Relaxed structures from a DFT study of these cases:
- a 2-atom W cluster on α-cristobalite SiO2(101) with 4.9 Si-CH3 per nm²
- a single W adatom on α-cristobalite SiO2(101) with 4.9 Si-CH3 per nm²
- a 3-atom W cluster on α-cristobalite SiO2(101) with 4.9 Si-CH3 per nm²
- a 4-atom W cluster on α-cristobalite SiO2(101) with 4.9 Si-CH3 per nm²
- a 5-atom W cluster on α-cristobalite SiO2(101) with 4.9 Si-CH3 per nm²
- a 6-atom W cluster on α-cristobalite SiO2(101) with 4.9 Si-CH3 per nm²

They can include metastable forms and reference structures, such as a clean host or a free molecule. Learned potentials proposed many of the starting structures, and made any amorphous part.

A slab (C8H32O56Si32W6, net moment 2 μB), relaxed in PBEsol with the first 40 atoms held:
134
Lattice="12.8567 0 0 -2.0524 12.6918 0 0 0 27.8" pbc="T T F"
H 7.08 2.814 2
H 3.353 5.987 2
H -0.375 9.16 2
H 8.755 12.333 2
H 1.73 0.184 2.474
H 10.859 3.357 2.474
H 7.132 6.53 2.474
H 3.405 9.703 2.474
O 5.86 1.102 3.332
O 2.133 4.275 3.332
O 11.262 7.448 3.332
O 7.535 10.621 3.332
Si 6.589 2.542 3.355
Si 2.862 5.715 3.355
Si -0.866 8.888 3.355
Si 8.264 12.061 3.355
Si 2.254 0.294 3.843
O 9.266 0.518 3.774
Si 11.383 3.467 3.843
O 5.539 3.691 3.774
Si 7.656 6.64 3.843
O 1.812 6.864 3.774
Si 3.929 9.813 3.843
O 10.942 10.037 3.774
O 0 2.816 3.898
O 9.129 5.989 3.898
O 5.402 9.162 3.898
O 1.675 12.335 3.898
Si 5.232 0.017 4.345
O 2.383 1.84 4.29
Si 1.505 3.19 4.345
O 11.512 5.013 4.29
Si 10.634 6.363 4.345
O 7.785 8.186 4.29
Si 6.907 9.536 4.345
O 4.058 11.359 4.29
O 7.806 2.577 4.414
O 4.078 5.75 4.414
O 0.351 8.923 4.414
O 9.48 12.096 4.414
Si 9.107 1.721 4.852
O 10.415 2.676 4.881
Si 5.379 4.892 4.851
O 6.687 5.848 4.882
Si 1.649 8.059 4.872
O 2.959 9.015 4.883
Si 10.78 11.24 4.85
O -0.768 12.194 4.881
O 1.59 3.775 5.85
O 10.655 6.989 5.844
O 6.957 10.162 5.85
O 5.259 0.647 5.85
O 8.889 1.138 6.342
O 5.154 4.299 6.339
O 10.557 10.645 6.336
O 1.46 7.481 6.392
O 5.637 8.483 7.349
Si 4.733 0.405 7.367
Si 1.042 3.592 7.356
Si 10.131 6.768 7.359
Si 6.41 9.912 7.356
O 1.896 11.676 7.384
O 0.211 2.218 7.504
O 9.39 5.337 7.463
O 0.056 4.855 7.619
O 11.005 0.611 7.849
Si 9.542 1.307 7.816
O 3.706 1.577 7.823
O 7.292 3.775 7.823
Si 5.827 4.463 7.804
O 9.12 7.955 7.78
Si -1.666 10.853 7.813
O 5.377 11.083 7.782
Si 2.092 7.683 7.879
O -0.212 10.137 7.883
O 3.548 6.991 7.984
O 5.997 6.026 8.221
O -1.455 12.415 8.198
O 9.721 2.864 8.256
O 2.21 9.245 8.267
O 5.943 0.417 8.449
Si 12.477 1.014 8.428
O 2.246 3.659 8.441
Si 8.76 4.176 8.416
O 11.383 6.844 8.398
Si 5.088 7.362 8.386
Si 1.268 10.571 8.393
O 7.589 9.924 8.474
Si -0.23 5.9 8.821
O 8.564 0.575 8.872
Si 3.55 2.787 8.916
O 4.872 3.739 8.887
Si 8.945 9.123 8.912
O 10.196 10.167 8.884
Si 5.221 12.27 8.901
O 1.11 6.899 8.989
C 5.164 7.957 10.139
C 1.205 11.263 10.126
H 1.124 12.363 10.113
C 12.376 1.414 10.227
C 8.624 4.679 10.186
H 4.513 8.87 10.151
H 11.615 4.227 10.252
H 7.803 5.404 10.303
H 11.502 2.05 10.433
C -0.502 5.03 10.416
H 6.178 8.207 10.485
H 0.411 1.932 10.607
H 9.544 5.139 10.575
C 8.864 8.477 10.635
H 0.276 10.9 10.648
C 5.106 11.676 10.636
C 3.342 2.244 10.663
H 4.718 7.088 10.731
H 8.224 7.59 10.741
H 2.177 11.074 10.693
H 12.251 0.481 10.799
H 2.471 1.591 10.818
H 8.386 3.802 10.809
H 0.421 4.561 10.8
H 4.27 10.982 10.856
H 6.046 11.166 10.904
H 4.241 1.716 11.018
H 9.886 8.205 10.951
H -0.873 5.71 11.205
W 1.514 7.191 11.23
H 3.208 3.14 11.293
H 8.506 9.254 11.328
H 4.996 12.535 11.316
W 1.453 9.519 11.884
W 3.543 8.247 12.04
W 0.392 7.488 13.375
W 2.677 6.818 13.763
W 1.996 9.102 14.205

A slab (C8H32O56Si32W6, net moment 2 μB), relaxed in rev-vdW-DF2 with the first 40 atoms held:
134
Lattice="12.8567 0 0 -2.0524 12.6918 0 0 0 27.8" pbc="T T F"
H 7.08 2.814 2
H 3.353 5.987 2
H -0.375 9.16 2
H 8.755 12.333 2
H 1.73 0.184 2.474
H 10.859 3.357 2.474
H 7.132 6.53 2.474
H 3.405 9.703 2.474
O 5.86 1.102 3.332
O 2.133 4.275 3.332
O 11.262 7.448 3.332
O 7.535 10.621 3.332
Si 6.589 2.542 3.355
Si 2.862 5.715 3.355
Si -0.866 8.888 3.355
Si 8.264 12.061 3.355
Si 2.254 0.294 3.843
O 9.266 0.518 3.774
Si 11.383 3.467 3.843
O 5.539 3.691 3.774
Si 7.656 6.64 3.843
O 1.812 6.864 3.774
Si 3.929 9.813 3.843
O 10.942 10.037 3.774
O 0 2.816 3.898
O 9.129 5.989 3.898
O 5.402 9.162 3.898
O 1.675 12.335 3.898
Si 5.232 0.017 4.345
O 2.383 1.84 4.29
Si 1.505 3.19 4.345
O 11.512 5.013 4.29
Si 10.634 6.363 4.345
O 7.785 8.186 4.29
Si 6.907 9.536 4.345
O 4.058 11.359 4.29
O 7.806 2.577 4.414
O 4.078 5.75 4.414
O 0.351 8.923 4.414
O 9.48 12.096 4.414
Si 9.104 1.718 4.858
O 10.417 2.675 4.891
Si 5.376 4.888 4.856
O 6.688 5.846 4.892
Si 1.648 8.057 4.879
O 2.961 9.015 4.894
Si 10.778 11.237 4.855
O -0.766 12.192 4.891
O 5.259 0.664 5.848
O 10.657 7.002 5.842
O 6.961 10.174 5.85
O 1.6 3.78 5.851
O 8.88 1.118 6.344
O 5.138 4.277 6.337
O 10.542 10.621 6.333
O 1.454 7.468 6.398
O 5.634 8.48 7.334
Si 4.727 0.41 7.364
Si 1.038 3.596 7.355
O 9.39 5.33 7.446
Si 10.119 6.773 7.355
Si 6.404 9.917 7.355
O 1.918 11.659 7.366
O 0.215 2.211 7.504
O 0.038 4.857 7.601
O 11.017 0.581 7.828
Si 9.554 1.287 7.813
O 3.679 1.567 7.832
O 7.298 3.741 7.795
Si 5.833 4.439 7.796
O 9.093 7.952 7.775
O -0.198 10.102 7.844
Si -1.654 10.826 7.801
O 5.359 11.083 7.783
Si 2.095 7.656 7.886
O 3.555 6.959 7.983
O 9.744 2.85 8.239
O 6.02 6.009 8.194
O -1.427 12.395 8.172
O 2.227 9.221 8.286
Si 12.492 0.987 8.413
Si 8.765 4.156 8.395
O 11.367 6.854 8.405
Si 5.102 7.343 8.368
Si 1.279 10.552 8.372
O 5.938 0.436 8.452
O 2.237 3.671 8.453
O 7.58 9.932 8.485
Si -0.248 5.892 8.818
O 8.575 0.565 8.882
Si 3.541 2.787 8.927
O 4.878 3.726 8.891
Si 8.939 9.123 8.916
O 10.208 10.152 8.887
Si 5.213 12.276 8.904
O 1.104 6.879 8.998
H 11.59 4.148 10.135
C 5.203 7.939 10.126
C 1.159 11.263 10.098
H 1.005 12.35 10.065
C 12.374 1.345 10.227
C 8.599 4.651 10.173
H 4.538 8.832 10.176
H 7.757 5.349 10.29
C -0.561 4.959 10.378
H 6.216 8.217 10.443
H 11.485 1.95 10.453
H 0.393 1.873 10.627
H 9.499 5.133 10.578
C 8.877 8.462 10.642
H 0.256 10.846 10.61
C 5.082 11.675 10.642
C 3.35 2.251 10.684
H 4.815 7.077 10.743
H 8.24 7.575 10.749
H 2.113 11.124 10.681
H 12.273 0.392 10.769
H 8.382 3.761 10.784
H 0.354 4.496 10.78
H 4.252 10.976 10.836
H 2.487 1.596 10.857
H 9.902 8.188 10.943
H 6.02 11.172 10.925
H 4.256 1.728 11.026
H 11.864 5.583 11.174
H 3.223 3.15 11.31
W 1.514 7.167 11.273
H 8.526 9.232 11.346
H 4.951 12.529 11.324
W 1.451 9.49 11.974
W 3.543 8.198 12.126
W 0.365 7.424 13.425
W 2.656 6.742 13.833
W 1.971 9.036 14.303
